Relaxed structures: InAs0.875Sb0.125/In0.1875Al0.8125As0.6875Sb0.3125 on InAs(001)

Each layer is strained to the substrate's lattice, and an alloy is one quasirandom cell.

A superlattice of the two layers (Al20As39In28Sb9), relaxed in r2SCAN:
96
Lattice="8.6069 0 0 0 8.6069 0 0 0 35.6789" pbc="T T T"
In 0.011 0.011 0.74
In 4.303 0.019 0.714
In 0.123 4.308 0.707
In 4.186 4.293 0.723
As 2.165 0.008 2.286
As 6.451 0.007 2.279
Sb 6.46 4.308 2.302
As 2.152 4.306 2.365
In 2.164 2.134 3.863
In 6.446 2.066 3.923
In 2.158 6.482 3.868
In 6.454 6.552 3.93
As 0.015 2.133 5.4
As 4.29 2.135 5.447
As 0.017 6.478 5.436
As 4.291 6.477 5.448
In 0.001 4.283 6.936
In 0.01 0.024 6.963
In 4.293 0.002 7.003
In 4.305 4.305 6.977
As 2.131 0.023 8.504
As 6.476 0.021 8.505
As 2.133 4.281 8.507
As 6.476 4.282 8.507
In 2.066 6.47 9.993
In 6.547 6.459 10.007
In 2.143 2.134 10.08
In 6.462 2.146 10.093
As 0.008 2.126 11.641
As 4.292 2.1 11.625
As 0.012 6.486 11.636
Sb 4.297 6.487 11.634
In 0.064 4.306 13.128
In 0 0.004 13.246
In 4.218 4.2 13.181
In 4.304 0.083 13.341
As 2.125 0.017 14.844
As 2.136 4.284 14.751
Sb 6.451 4.285 14.804
As 6.479 0.023 14.861
In 2.168 6.412 16.32
In 2.136 2.194 16.355
In 6.424 6.522 16.449
In 6.456 2.09 16.493
As 0.038 2.256 17.949
As 0.033 6.34 17.901
As 4.249 2.153 17.974
As 4.251 6.457 17.979
Al 4.179 0.006 19.271
Al 0.015 4.307 19.342
Al 4.283 4.3 19.304
In 0.111 8.591 19.3
As 2.177 4.3 20.688
As 6.427 4.293 20.659
As 2.259 0.002 20.812
Sb 6.359 0.011 20.775
Al 2.197 2.176 22.076
Al 6.423 6.321 22.107
Al 2.195 6.43 22.053
Al 6.418 2.287 22.158
As 0.016 6.354 23.316
As 0.032 2.252 23.363
As 4.296 6.435 23.448
As 4.275 2.164 23.524
Al 0.095 4.323 24.736
Al 4.205 4.339 24.791
In 8.593 8.588 24.791
Al 4.306 8.557 24.85
As 2.136 4.423 26.13
Sb 6.463 4.315 26.22
As 2.227 8.49 26.23
As 6.374 8.569 26.306
In 2.185 2.192 27.568
Al 2.085 6.414 27.633
Al 6.42 2.058 27.657
Al 6.53 6.518 27.751
As 0.038 6.359 29.092
Sb 8.549 2.236 29.188
Sb 4.27 6.44 29.206
Sb 4.357 2.169 29.306
Al 0.001 4.426 30.706
In 0.101 8.492 30.66
Al 4.313 4.34 30.841
Al 4.186 8.58 30.768
As 2.128 4.337 32.123
As 6.49 4.357 32.149
As 2.216 8.594 32.231
Sb 6.395 8.584 32.229
Al 2.144 2.176 33.476
Al 2.169 6.449 33.521
Al 6.48 2.285 33.567
Al 6.454 6.347 33.643
As 0.04 2.166 34.837
As 4.279 2.186 34.812
As 4.271 6.433 34.874
As 0.046 6.458 34.859
